Relaxed structures from a DFT study of these cases:
- H2 adsorbed on methylated amorphous SiO2 (a model of SiOCH), with 2.8 Si-CH3 and 1.4 OH per nm², carrying the product of Ru(chd)(CO)3 → Ru(chd)(CO)2* + CO
- the reaction Ru(chd)(CO)2* + H2 → Ru(chd)(CO)2(H2) (which leaves the surface) on methylated amorphous SiO2 (a model of SiOCH), with 2.8 Si-CH3 and 1.4 OH per nm², carrying the product of Ru(chd)(CO)3 → Ru(chd)(CO)2* + CO
- the reaction Ru(chd)(CO)2* + H2 → RuH(CO)2(chd·H)* (and then RuC8H10O2 leaves to the gas) on methylated amorphous SiO2 (a model of SiOCH), with 2.8 Si-CH3 and 1.4 OH per nm², carrying the product of Ru(chd)(CO)3 → Ru(chd)(CO)2* + CO
- the reaction Ru(chd)(CO)2* + H2 → Ru(chd)(CO)(H2)* + CO on methylated amorphous SiO2 (a model of SiOCH), with 2.8 Si-CH3 and 1.4 OH per nm², carrying the product of Ru(chd)(CO)3 → Ru(chd)(CO)2* + CO

They can include metastable forms and reference structures, such as a clean host or a free molecule. Learned potentials proposed many of the starting structures, and made any amorphous part.

A slab (C12H30O58RuSi29), relaxed in r2SCAN+rVV10 with the first 34 atoms held:
130
Lattice="12.0481 0 0 -0.1842 12.0409 0 0 0 30" pbc="T T F"
H 6.495 8.504 6
H 1.397 2.37 6.221
H 5.891 4.253 6.189
H 11.44 11.547 6.235
O 0.269 11.591 6.618
O 0.771 2.226 6.933
O 8.161 3.645 7.092
H 10.633 4.226 7.212
Si 6.606 3.958 7.436
Si 6.571 8.685 7.449
Si 0.771 0.764 7.654
O 7.192 10.182 7.744
H 2.94 4.14 7.884
Si 9.444 3.98 8.027
O 5.941 2.668 8.148
O 7.549 7.546 8.092
O 5.076 8.57 8.086
O 2.237 0.405 8.21
O 6.488 5.182 8.481
O 9.145 0.083 8.704
O 11.695 0.874 8.784
O 9.067 5.368 8.81
O 3.884 10.753 8.875
O 9.703 2.679 8.951
Si 7.654 6.183 8.968
Si 7.948 10.878 9.001
Si 3.326 0.06 9.346
Si 10.2 1.178 9.301
Si 4.285 9.267 9.312
O 8.806 9.659 9.647
O 2.968 8.441 9.835
O 6.863 11.426 10.101
O 5.329 9.28 10.562
O 2.308 11.819 10.685
Si 3.018 4.298 9.331
O 3.011 5.893 9.471
O 4.473 1.164 9.661
Si 5.369 2.513 9.672
O 4.388 3.746 9.99
O 1.805 3.597 10.148
O 7.306 6.456 10.517
Si 2.844 7.024 10.581
O 6.531 2.614 10.824
O 10.325 1.089 10.902
Si 9.195 9.479 11.215
O 1.402 6.795 11.29
O 11.723 3.27 11.53
O 10.671 10.027 11.489
O 4.127 7.034 11.586
Si 1.295 3.318 11.662
O 9.015 7.964 11.719
Si 7.091 11.47 11.714
Si 10.464 2.341 11.918
O 9.035 3.16 11.865
Si 4.964 8.402 11.918
Si 7.581 2.404 12.047
Si 7.672 7.085 11.952
Si 2 0.295 12.131
O 7.951 0.84 12.07
O 8.162 10.342 12.098
O 1.957 1.929 12.211
O 0.311 11.829 12.325
O 6.403 7.956 12.511
O 1.683 4.576 12.64
O 5.853 11.292 12.736
Si 1.156 6.123 12.754
Si 11.436 10.603 12.788
O 3.982 9.255 12.873
O 7.999 5.964 13.043
O 0.273 9.351 13.29
O 2.73 11.617 13.258
O 10.758 1.823 13.403
O 11.697 6.126 13.363
O 7.092 2.736 13.558
O 1.931 7.171 13.741
H 9.213 3.897 13.757
O 10.414 11.241 13.894
Si 3.35 10.286 13.959
Si 1.137 8.478 14.35
Si 5.964 11.234 14.4
Si 10.361 0.705 14.503
H 7.11 9.106 14.453
O 9.169 4.289 14.639
Si 8.501 5.783 14.585
H 8.263 10.392 14.788
O 8.831 1.038 14.898
Si 7.41 1.859 14.937
Si 11.302 6.482 14.942
O 2.265 9.5 14.883
O 4.524 10.732 14.948
O 6.287 0.693 14.964
O 9.712 6.821 14.957
C 7.246 10.053 14.976
O 0.065 7.852 15.388
H 6.234 5.484 15.464
H 11.457 4.162 15.717
C 7.107 6.075 15.742
H 6.824 7.13 15.699
O 11.359 0.804 15.768
H 7.116 9.878 16.045
H 0.866 5.09 16.125
C 11.824 5.125 16.069
H 9.795 9.483 16.256
H 11.194 1.471 16.441
C 7.236 2.779 16.513
H 6.315 3.361 16.537
H 8.079 3.432 16.722
H 7.372 5.845 16.775
H 11.447 5.291 17.081
H 7.171 2.033 17.31
C 9.984 9.468 17.322
H 11.741 10.757 17.252
H 8.167 11.553 17.299
H 8.172 8.456 17.856
C 11.067 10.185 17.876
H 7.617 11.365 17.946
C 9.089 8.872 18.263
O 10.41 1.893 18.492
C 10.005 0.814 18.592
Ru 9.222 11.075 18.626
H 9.981 7.139 19.157
C 11.086 10.206 19.316
C 9.657 8.142 19.465
H 11.807 10.875 19.776
H 11.748 8.315 20.063
C 10.834 8.92 20.075
H 8.868 7.994 20.204
C 8.335 11.08 20.315
H 10.636 9.156 21.123
O 7.871 11.037 21.362

A slab (C12H30O58RuSi29), relaxed in r2SCAN+rVV10 with the first 34 atoms held:
130
Lattice="12.0481 0 0 -0.1842 12.0409 0 0 0 30" pbc="T T F"
H 6.495 8.504 6
H 1.397 2.37 6.221
H 5.891 4.253 6.189
H 11.44 11.547 6.236
O 0.269 11.591 6.618
O 0.771 2.226 6.933
O 8.161 3.645 7.092
H 10.633 4.226 7.212
Si 6.606 3.958 7.436
Si 6.571 8.685 7.449
Si 0.771 0.764 7.654
O 7.192 10.182 7.744
H 2.94 4.14 7.884
Si 9.444 3.98 8.027
O 5.941 2.668 8.148
O 7.549 7.546 8.092
O 5.076 8.57 8.086
O 2.237 0.405 8.21
O 6.488 5.182 8.481
O 9.145 0.083 8.704
O 11.695 0.874 8.784
O 9.067 5.368 8.81
O 3.884 10.753 8.875
O 9.703 2.679 8.951
Si 7.654 6.183 8.968
Si 7.948 10.878 9.001
Si 3.326 0.06 9.346
Si 10.2 1.178 9.301
Si 4.285 9.267 9.312
O 8.806 9.659 9.647
O 2.968 8.441 9.835
O 6.863 11.426 10.101
O 5.329 9.28 10.562
O 2.308 11.819 10.685
Si 3.017 4.296 9.329
O 3.016 5.891 9.463
O 4.472 1.163 9.661
Si 5.367 2.513 9.669
O 4.385 3.744 9.99
O 1.804 3.593 10.146
O 7.307 6.462 10.517
Si 2.851 7.021 10.574
O 6.536 2.623 10.807
O 10.323 1.087 10.903
Si 9.196 9.486 11.216
O 1.404 6.788 11.274
O 11.724 3.262 11.532
O 10.668 10.042 11.503
O 4.134 7.03 11.579
Si 1.295 3.311 11.66
O 9.019 7.971 11.717
Si 7.085 11.469 11.716
Si 10.463 2.337 11.923
O 9.035 3.156 11.869
Si 4.967 8.399 11.917
Si 7.573 2.41 12.039
Si 7.676 7.092 11.951
Si 2.006 0.29 12.133
O 7.932 0.845 12.065
O 8.166 10.35 12.1
O 1.959 1.924 12.214
O 0.319 11.821 12.346
O 6.407 7.96 12.515
O 1.685 4.572 12.634
Si 1.155 6.118 12.736
O 5.854 11.269 12.742
Si 11.424 10.611 12.809
O 3.972 9.244 12.866
O 8.015 5.969 13.035
O 11.693 6.126 13.336
O 0.236 9.347 13.329
O 2.734 11.612 13.264
O 10.763 1.823 13.41
O 7.06 2.762 13.535
H 9.187 3.881 13.748
O 1.93 7.169 13.721
O 10.422 11.265 13.926
Si 3.353 10.274 13.959
Si 1.132 8.461 14.352
Si 5.959 11.247 14.411
Si 10.311 0.734 14.519
O 9.158 4.276 14.63
Si 8.499 5.772 14.58
H 7.095 9.124 14.616
O 8.767 1.043 14.841
H 8.274 10.419 14.774
O 6.22 0.727 14.926
Si 7.359 1.879 14.918
Si 11.31 6.438 14.925
O 2.257 9.492 14.878
O 9.723 6.791 14.975
C 7.264 10.117 15.036
O 4.527 10.707 14.95
H 6.208 5.511 15.381
O 0.084 7.799 15.396
H 11.53 4.084 15.583
C 7.083 6.074 15.71
H 6.825 7.135 15.688
O 11.124 0.973 15.893
H 12.002 0.612 16.021
C 11.848 5.041 15.995
H 0.889 5.044 16.084
H 7.185 10.053 16.124
H 10.238 9.988 16.437
C 7.18 2.809 16.484
H 6.285 3.431 16.473
H 11.006 9.654 16.622
H 8.045 3.426 16.711
H 7.303 5.805 16.743
H 11.436 5.117 17.004
H 7.062 2.068 17.276
H 8.634 7.8 17.36
H 10.997 7.231 17.934
C 8.89 11.265 18.086
O 8 11.991 18.086
Ru 10.306 10.01 18.211
C 9.031 8.185 18.294
C 11.686 11.282 18.416
O 0.658 0.026 18.522
C 10.389 7.85 18.585
H 7.15 8.841 19.074
C 8.042 8.323 19.434
C 10.974 8.539 19.671
H 7.711 7.327 19.752
H -0.027 8.424 19.921
C 10.094 9.494 20.299
C 8.67 9.082 20.615
H 8.086 9.974 20.851
H 10.55 10.155 21.03
H 8.666 8.462 21.519

A slab (C12H28O58RuSi29), relaxed in r2SCAN+rVV10 with the first 34 atoms held:
128
Lattice="12.0481 0 0 -0.1842 12.0409 0 0 0 30" pbc="T T F"
H 6.495 8.504 6
H 1.397 2.37 6.221
H 5.891 4.253 6.189
H 11.44 11.547 6.235
O 0.269 11.591 6.618
O 0.771 2.226 6.933
O 8.161 3.645 7.092
H 10.633 4.226 7.212
Si 6.606 3.958 7.436
Si 6.571 8.685 7.449
Si 0.771 0.764 7.654
O 7.192 10.182 7.744
H 2.94 4.14 7.884
Si 9.444 3.98 8.027
O 5.941 2.668 8.148
O 7.549 7.546 8.092
O 5.076 8.57 8.086
O 2.237 0.405 8.21
O 6.488 5.182 8.481
O 9.145 0.083 8.704
O 11.695 0.874 8.784
O 9.067 5.368 8.81
O 3.884 10.753 8.875
O 9.703 2.679 8.951
Si 7.654 6.183 8.968
Si 7.948 10.878 9.001
Si 3.326 0.06 9.346
Si 10.2 1.178 9.301
Si 4.285 9.267 9.312
O 8.806 9.659 9.647
O 2.968 8.441 9.835
O 6.863 11.426 10.101
O 5.329 9.28 10.562
O 2.308 11.819 10.685
Si 3.017 4.297 9.33
O 3.013 5.892 9.466
O 4.473 1.164 9.66
Si 5.367 2.513 9.671
O 4.386 3.746 9.99
O 1.804 3.595 10.147
O 7.307 6.458 10.518
Si 2.849 7.023 10.577
O 6.531 2.618 10.818
O 10.322 1.087 10.902
Si 9.197 9.482 11.215
O 1.404 6.791 11.282
O 11.724 3.265 11.532
O 10.673 10.029 11.493
O 4.133 7.031 11.581
Si 1.296 3.313 11.662
O 9.016 7.968 11.72
Si 7.087 11.469 11.715
Si 10.461 2.34 11.917
O 9.034 3.16 11.858
Si 4.965 8.401 11.918
Si 7.578 2.41 12.043
Si 7.673 7.089 11.953
Si 2.004 0.292 12.133
O 7.936 0.844 12.074
O 8.167 10.349 12.096
O 1.959 1.926 12.211
O 0.315 11.824 12.334
O 6.405 7.96 12.515
O 1.686 4.573 12.637
Si 1.159 6.12 12.745
O 5.85 11.273 12.735
Si 11.43 10.606 12.797
O 3.974 9.246 12.87
O 8.003 5.968 13.044
O 0.252 9.349 13.315
O 2.734 11.613 13.26
O 10.748 1.825 13.405
O 11.699 6.126 13.351
O 7.089 2.759 13.55
O 1.934 7.171 13.731
H 9.2 3.885 13.766
O 10.409 11.251 13.9
Si 3.352 10.28 13.959
Si 1.137 8.469 14.353
Si 5.96 11.244 14.403
Si 10.335 0.715 14.507
O 9.17 4.288 14.643
Si 8.504 5.782 14.584
H 7.093 9.116 14.574
H 8.269 10.418 14.696
O 6.245 0.72 14.925
O 8.801 1.04 14.886
Si 7.383 1.868 14.928
Si 11.308 6.462 14.934
O 2.262 9.496 14.884
O 4.528 10.716 14.949
O 9.721 6.813 14.96
C 7.272 10.106 14.994
O 0.081 7.822 15.397
H 6.23 5.51 15.451
H 11.535 4.118 15.615
C 7.112 6.081 15.743
H 6.848 7.141 15.722
O 11.315 0.836 15.784
C 11.828 5.08 16.034
H 9.82 9.674 16.119
H 7.222 10.044 16.082
H 0.866 5.094 16.158
H 11.055 1.403 16.517
C 7.21 2.782 16.506
H 6.303 3.386 16.52
H 8.066 3.411 16.73
H 7.369 5.821 16.771
H -0.14 10.831 16.898
H 11.379 5.168 17.025
C 10.193 9.5 17.119
H 7.112 2.027 17.29
C 11.399 10.139 17.556
H 8.583 8.255 17.774
C 9.536 8.687 18.059
O 6.74 11.513 18.204
C 7.838 11.247 18.443
O 10.439 1.751 18.49
H 10.963 7.174 18.607
C 10.205 0.635 18.713
Ru 9.639 10.852 18.713
C 11.767 10.024 18.894
C 10.362 7.952 19.095
H 0.515 10.664 19.259
H 9.713 7.449 19.814
C 11.276 8.945 19.815
H 0.074 8.444 20.299
H 10.719 9.417 20.649

A slab (C12H30O58RuSi29), relaxed in r2SCAN+rVV10 with the first 34 atoms held:
130
Lattice="12.0481 0 0 -0.1842 12.0409 0 0 0 30" pbc="T T F"
H 6.495 8.504 6
H 1.397 2.37 6.221
H 5.891 4.253 6.189
H 11.44 11.547 6.235
O 0.269 11.591 6.618
O 0.771 2.226 6.933
O 8.161 3.645 7.092
H 10.633 4.226 7.212
Si 6.606 3.958 7.436
Si 6.571 8.685 7.449
Si 0.771 0.764 7.654
O 7.192 10.182 7.744
H 2.94 4.14 7.884
Si 9.444 3.98 8.027
O 5.941 2.668 8.148
O 7.549 7.546 8.092
O 5.076 8.57 8.086
O 2.237 0.405 8.21
O 6.488 5.182 8.481
O 9.145 0.083 8.704
O 11.695 0.874 8.784
O 9.067 5.368 8.81
O 3.884 10.753 8.875
O 9.703 2.679 8.951
Si 7.654 6.183 8.968
Si 7.948 10.878 9.001
Si 3.326 0.06 9.346
Si 10.2 1.178 9.301
Si 4.285 9.267 9.312
O 8.806 9.659 9.647
O 2.968 8.441 9.835
O 6.863 11.426 10.101
O 5.329 9.28 10.562
O 2.308 11.819 10.685
Si 3.014 4.3 9.333
O 3.011 5.894 9.47
O 4.473 1.164 9.662
Si 5.366 2.515 9.669
O 4.383 3.745 9.99
O 1.802 3.606 10.16
O 7.302 6.467 10.514
Si 2.85 7.025 10.583
O 6.537 2.627 10.809
O 10.319 1.083 10.904
Si 9.209 9.477 11.209
O 1.411 6.794 11.297
O 11.727 3.25 11.549
O 10.692 10.016 11.461
O 4.137 7.032 11.583
Si 1.297 3.318 11.675
O 9.016 7.966 11.721
Si 7.099 11.463 11.712
Si 10.466 2.324 11.935
O 9.041 3.151 11.875
Si 4.967 8.403 11.918
Si 7.577 2.414 12.038
Si 7.669 7.091 11.952
Si 2.007 0.298 12.133
O 7.924 0.846 12.074
O 8.191 10.356 12.093
O 1.975 1.934 12.22
O 0.313 11.845 12.323
O 6.407 7.971 12.518
O 1.671 4.578 12.658
O 5.867 11.242 12.733
Si 1.147 6.13 12.76
Si 11.44 10.607 12.765
O 3.965 9.248 12.862
O 7.984 5.953 13.029
O 11.68 6.149 13.346
O 0.301 9.37 13.263
O 2.736 11.621 13.266
O 10.757 1.808 13.425
O 7.067 2.764 13.539
H 9.229 3.894 13.76
O 1.919 7.172 13.757
O 10.39 11.228 13.849
Si 3.351 10.278 13.957
Si 1.128 8.492 14.347
Si 5.976 11.224 14.395
Si 10.315 0.67 14.495
O 9.159 4.285 14.641
Si 8.48 5.774 14.573
H 7.076 9.099 14.716
H 8.289 10.37 14.72
O 8.778 1.024 14.847
O 6.23 0.713 14.903
Si 7.373 1.864 14.902
Si 11.271 6.517 14.921
O 9.677 6.831 14.932
O 2.264 9.504 14.888
O 4.54 10.703 14.94
C 7.285 10.118 15.048
H 6.226 5.41 15.45
O 0.025 7.893 15.364
H 11.502 4.197 15.683
C 7.076 6.036 15.725
H 6.753 7.078 15.673
O 11.24 0.701 15.814
H 2.205 0.143 16.042
H 2.265 3.008 16.024
H 3.094 3.189 16.149
C 11.806 5.176 16.054
H 7.253 10.136 16.14
H 0.845 5.193 16.161
H 4.571 0.825 16.472
H 11.098 1.377 16.483
C 7.193 2.747 16.499
H 6.232 3.259 16.572
H 7.993 3.454 16.696
H 7.342 5.826 16.762
C 2.497 0.358 17.066
H 11.381 5.31 17.051
C 3.848 0.766 17.275
H 7.214 1.978 17.277
Ru 2.559 2.498 17.706
C 0.694 2.596 17.936
H 0.531 11.599 17.931
H 1.92 10.54 18.037
O 11.602 2.536 18.119
C 1.605 11.586 18.128
C 3.015 4.16 18.501
C 4.141 1.27 18.563
H 5.111 1.686 18.807
O 3.277 5.154 19.015
C 2.101 0.089 19.53
C 3.006 1.303 19.453
H 1.181 0.364 20.051
H 2.402 11.364 20.146
H 3.148 1.829 20.393

A slab (C12H30O58RuSi29), relaxed in r2SCAN+rVV10 with the first 34 atoms held:
130
Lattice="12.0481 0 0 -0.1842 12.0409 0 0 0 30" pbc="T T F"
H 6.495 8.504 6
H 1.397 2.37 6.221
H 5.891 4.253 6.189
H 11.44 11.547 6.235
O 0.269 11.591 6.618
O 0.771 2.226 6.933
O 8.161 3.645 7.092
H 10.633 4.226 7.212
Si 6.606 3.958 7.436
Si 6.571 8.685 7.449
Si 0.771 0.764 7.654
O 7.192 10.182 7.744
H 2.94 4.14 7.884
Si 9.444 3.98 8.027
O 5.941 2.668 8.148
O 7.549 7.546 8.092
O 5.076 8.57 8.086
O 2.237 0.405 8.21
O 6.488 5.182 8.481
O 9.145 0.083 8.704
O 11.695 0.874 8.784
O 9.067 5.368 8.81
O 3.884 10.753 8.875
O 9.703 2.679 8.951
Si 7.654 6.183 8.968
Si 7.948 10.878 9.001
Si 3.326 0.06 9.346
Si 10.2 1.178 9.301
Si 4.285 9.267 9.312
O 8.806 9.659 9.647
O 2.968 8.441 9.835
O 6.863 11.426 10.101
O 5.329 9.28 10.562
O 2.308 11.819 10.685
Si 3.017 4.297 9.33
O 3.017 5.892 9.465
O 4.473 1.163 9.66
Si 5.366 2.513 9.669
O 4.385 3.745 9.99
O 1.803 3.596 10.146
O 7.306 6.46 10.518
Si 2.851 7.022 10.576
O 6.533 2.62 10.811
O 10.322 1.089 10.903
Si 9.197 9.48 11.215
O 1.406 6.79 11.279
O 11.725 3.266 11.533
O 10.673 10.027 11.491
O 4.133 7.032 11.582
Si 1.297 3.314 11.661
O 9.014 7.966 11.721
Si 7.089 11.469 11.715
Si 10.461 2.343 11.917
O 9.033 3.162 11.859
Si 4.966 8.402 11.919
Si 7.576 2.411 12.038
Si 7.671 7.088 11.954
Si 2.001 0.292 12.132
O 7.935 0.845 12.071
O 8.168 10.349 12.098
O 1.96 1.926 12.21
O 0.31 11.829 12.329
O 6.405 7.963 12.518
O 1.69 4.574 12.636
Si 1.16 6.12 12.742
O 5.854 11.273 12.737
Si 11.428 10.609 12.794
O 3.974 9.248 12.871
O 7.996 5.962 13.042
O 11.698 6.121 13.34
O 0.257 9.357 13.312
O 2.727 11.61 13.261
O 10.746 1.832 13.407
O 7.075 2.761 13.54
H 9.205 3.879 13.748
O 1.929 7.173 13.729
O 10.402 11.257 13.89
Si 3.347 10.278 13.96
Si 1.131 8.471 14.353
Si 5.956 11.251 14.403
Si 10.322 0.715 14.498
O 9.158 4.267 14.631
Si 8.5 5.765 14.58
H 7.06 9.118 14.674
H 8.27 10.393 14.737
O 6.23 0.729 14.925
O 8.784 1.038 14.869
Si 7.372 1.875 14.917
Si 11.312 6.454 14.925
O 2.262 9.492 14.887
O 4.524 10.72 14.948
O 9.723 6.789 14.951
C 7.26 10.127 15.038
O 0.07 7.821 15.388
H 6.235 5.493 15.475
H 11.482 4.118 15.65
H 6.853 7.128 15.722
O 11.276 0.823 15.795
C 7.119 6.069 15.75
C 11.851 5.075 16.018
H 0.895 5.041 16.053
H 7.205 10.114 16.13
H 11.059 1.45 16.492
C 7.209 2.779 16.503
H 6.287 3.36 16.541
H 8.052 3.429 16.715
H 7.39 5.825 16.779
H 9.22 8.342 16.812
H -0.032 10.803 16.752
H 9.517 10.886 16.948
H 11.493 5.214 17.04
H 7.149 2.021 17.288
C 11.48 10.165 17.443
C 10.044 10.164 17.564
C 9.316 8.854 17.775
H 8.3 9.063 18.122
H 10.361 7.029 18.327
C 0.092 9.373 18.407
H 1.171 9.405 18.506
O 10.672 1.721 18.553
C 10.059 7.976 18.792
C 10.855 0.644 18.937
C 11.293 8.68 19.322
Ru 10.893 10.885 19.416
H 9.407 7.712 19.627
H 11.781 8.199 20.165
H 0.29 11.337 20.35
C 9.335 10.721 20.497
H 11.783 11.072 20.95
O 8.352 10.568 21.069

A slab (C12H28O58RuSi29), relaxed in r2SCAN+rVV10 with the first 34 atoms held:
128
Lattice="12.0481 0 0 -0.1842 12.0409 0 0 0 30" pbc="T T F"
H 6.495 8.504 6
H 1.397 2.37 6.221
H 5.891 4.253 6.189
H 11.44 11.547 6.235
O 0.269 11.591 6.618
O 0.771 2.226 6.933
O 8.161 3.645 7.092
H 10.633 4.226 7.212
Si 6.606 3.958 7.436
Si 6.571 8.685 7.449
Si 0.771 0.764 7.654
O 7.192 10.182 7.744
H 2.94 4.14 7.884
Si 9.444 3.98 8.027
O 5.941 2.668 8.148
O 7.549 7.546 8.092
O 5.076 8.57 8.086
O 2.237 0.405 8.21
O 6.488 5.182 8.481
O 9.145 0.083 8.704
O 11.695 0.874 8.784
O 9.067 5.368 8.81
O 3.884 10.753 8.875
O 9.703 2.679 8.951
Si 7.654 6.183 8.968
Si 7.948 10.878 9.001
Si 3.326 0.06 9.346
Si 10.2 1.178 9.301
Si 4.285 9.267 9.312
O 8.806 9.659 9.647
O 2.968 8.441 9.835
O 6.863 11.426 10.101
O 5.329 9.28 10.562
O 2.308 11.819 10.685
Si 3.013 4.298 9.333
O 3.013 5.893 9.47
O 4.474 1.163 9.663
Si 5.366 2.515 9.668
O 4.381 3.743 9.99
O 1.8 3.602 10.157
O 7.306 6.465 10.516
Si 2.851 7.024 10.582
O 6.54 2.632 10.803
O 10.322 1.083 10.904
Si 9.21 9.479 11.209
O 1.411 6.793 11.292
O 10.695 10.016 11.458
O 11.729 3.248 11.556
O 4.137 7.034 11.584
Si 1.3 3.316 11.674
O 9.019 7.968 11.721
Si 7.097 11.464 11.713
Si 10.469 2.32 11.938
O 9.045 3.15 11.878
Si 4.969 8.404 11.92
Si 7.577 2.416 12.033
Si 7.674 7.093 11.953
Si 2.009 0.296 12.133
O 7.924 0.849 12.066
O 8.191 10.358 12.093
O 1.976 1.931 12.22
O 0.317 11.836 12.331
O 6.41 7.969 12.518
O 1.682 4.577 12.652
O 5.869 11.251 12.742
Si 1.155 6.127 12.756
Si 11.44 10.599 12.766
O 3.973 9.25 12.868
O 7.999 5.961 13.035
O 11.691 6.141 13.347
O 0.29 9.358 13.271
O 2.742 11.622 13.263
O 10.757 1.797 13.427
O 7.06 2.77 13.53
H 9.224 3.89 13.738
O 1.928 7.171 13.749
O 10.385 11.22 13.845
Si 3.354 10.281 13.96
Si 1.133 8.484 14.347
Si 5.967 11.242 14.407
Si 10.298 0.66 14.49
O 9.17 4.273 14.624
Si 8.498 5.766 14.575
H 7.05 9.116 14.749
H 8.279 10.37 14.714
O 8.756 1.011 14.821
O 6.21 0.734 14.907
Si 7.366 1.87 14.894
Si 11.296 6.493 14.928
O 2.263 9.504 14.884
O 4.534 10.711 14.949
O 9.703 6.806 14.955
C 7.277 10.136 15.061
H 6.235 5.43 15.44
O 0.047 7.869 15.375
H 11.496 4.168 15.692
C 7.095 6.034 15.728
H 6.794 7.083 15.69
H 1.855 0.54 15.754
O 11.193 0.687 15.827
H 4.149 1.434 16.001
C 11.854 5.137 16.038
H 0.899 5.118 16.072
H 7.262 10.171 16.153
H 11.012 1.331 16.518
C 7.23 2.76 16.491
H 6.293 3.314 16.572
H 8.06 3.434 16.679
C 2.279 0.602 16.75
H 7.355 5.804 16.762
C 3.587 1.111 16.872
H 11.502 5.289 17.06
H 7.229 1.99 17.268
H 1.931 10.643 17.451
H 0.49 11.601 17.704
C 1.578 11.635 17.756
Ru 2.276 2.586 17.883
C 0.419 2.573 18.055
C 4.064 1.402 18.175
O 11.333 2.393 18.231
H 5.036 1.839 18.353
C 2.595 4.024 19.04
C 3.082 1.169 19.215
C 2.058 11.957 19.184
H 2.65 11.129 19.595
O 2.792 4.891 19.773
H 1.391 0.046 19.858
H 3.333 1.529 20.208

A slab (C11H30O57RuSi29), relaxed in r2SCAN+rVV10 with the first 34 atoms held:
128
Lattice="12.0481 0 0 -0.1842 12.0409 0 0 0 30" pbc="T T F"
H 6.495 8.504 6
H 1.397 2.37 6.221
H 5.891 4.253 6.189
H 11.44 11.547 6.235
O 0.269 11.591 6.618
O 0.771 2.226 6.933
O 8.161 3.645 7.092
H 10.633 4.226 7.212
Si 6.606 3.958 7.436
Si 6.571 8.685 7.449
Si 0.771 0.764 7.654
O 7.192 10.182 7.744
H 2.94 4.14 7.884
Si 9.444 3.98 8.027
O 5.941 2.668 8.148
O 7.549 7.546 8.092
O 5.076 8.57 8.086
O 2.237 0.405 8.21
O 6.488 5.182 8.481
O 9.145 0.083 8.704
O 11.695 0.874 8.784
O 9.067 5.368 8.81
O 3.884 10.753 8.875
O 9.703 2.679 8.951
Si 7.654 6.183 8.968
Si 7.948 10.878 9.001
Si 3.326 0.06 9.346
Si 10.2 1.178 9.301
Si 4.285 9.267 9.312
O 8.806 9.659 9.647
O 2.968 8.441 9.835
O 6.863 11.426 10.101
O 5.329 9.28 10.562
O 2.308 11.819 10.685
Si 3.007 4.293 9.331
O 2.984 5.888 9.471
O 4.473 1.165 9.66
Si 5.36 2.518 9.664
O 4.382 3.751 9.987
O 1.803 3.572 10.146
O 7.31 6.46 10.516
Si 2.842 7.024 10.581
O 6.541 2.633 10.79
O 10.317 1.09 10.906
Si 9.2 9.49 11.22
O 1.401 6.804 11.299
O 11.734 3.255 11.546
O 10.666 10.044 11.528
O 4.14 7.022 11.568
Si 1.31 3.301 11.669
O 9.02 7.973 11.719
Si 7.083 11.471 11.714
Si 10.466 2.342 11.92
O 9.037 3.16 11.874
Si 7.681 7.089 11.949
Si 4.973 8.389 11.915
Si 7.569 2.423 12.022
Si 2.014 0.282 12.142
O 7.918 0.855 12.069
O 8.168 10.358 12.1
O 1.973 1.917 12.221
O 0.316 11.827 12.328
O 6.414 7.956 12.515
O 1.693 4.572 12.624
O 5.852 11.267 12.738
Si 1.158 6.11 12.755
Si 11.441 10.619 12.825
O 3.993 9.218 12.886
O 8.018 5.957 13.028
O 2.775 11.571 13.215
O 0.259 9.358 13.334
O 10.748 1.833 13.422
O 11.699 6.101 13.371
O 7.032 2.79 13.51
O 1.924 7.158 13.747
H 9.211 3.886 13.762
O 10.409 11.272 13.934
Si 3.357 10.256 13.964
Si 1.137 8.463 14.364
Si 5.945 11.258 14.402
Si 10.252 0.725 14.478
O 9.142 4.269 14.647
Si 8.494 5.774 14.574
H 7.075 9.152 14.718
H 8.279 10.429 14.726
O 8.714 1.058 14.813
O 6.169 0.749 14.904
Si 7.301 1.899 14.879
Si 11.299 6.463 14.946
O 2.29 9.453 14.893
O 9.709 6.801 14.959
O 4.535 10.692 14.958
H 0.928 11.947 14.977
C 7.276 10.171 15.053
O 2.39 3.124 15.43
H 6.214 5.479 15.416
O 0.067 7.828 15.403
H 11.466 4.141 15.717
C 7.081 6.073 15.709
H 6.797 7.126 15.654
C 1.834 2.177 15.794
O 11.021 0.944 15.921
H 2.634 0.202 16.11
C 11.794 5.11 16.091
H 7.241 10.183 16.146
H 0.831 5.087 16.2
Ru 1.149 0.591 16.441
H 10.636 1.637 16.466
C 7.141 2.795 16.473
H 6.202 3.349 16.514
H 7.963 3.474 16.68
H 7.324 5.85 16.748
H 0.166 9.769 17.019
H 11.359 5.27 17.081
H 7.099 2.033 17.256
H 10.202 11.145 17.546
C 0.24 10.701 17.569
H 2.386 10.542 17.743
C 1.501 11.126 17.962
C 11.03 11.165 18.257
C 1.815 0.42 18.494
C 0.635 1.178 18.565
H 10.531 1.171 18.575
H 2.789 0.823 18.734
C 11.359 0.523 18.889
H 0.729 2.221 18.853
H 10.774 10.43 19.03
H 11.26 0.458 19.979
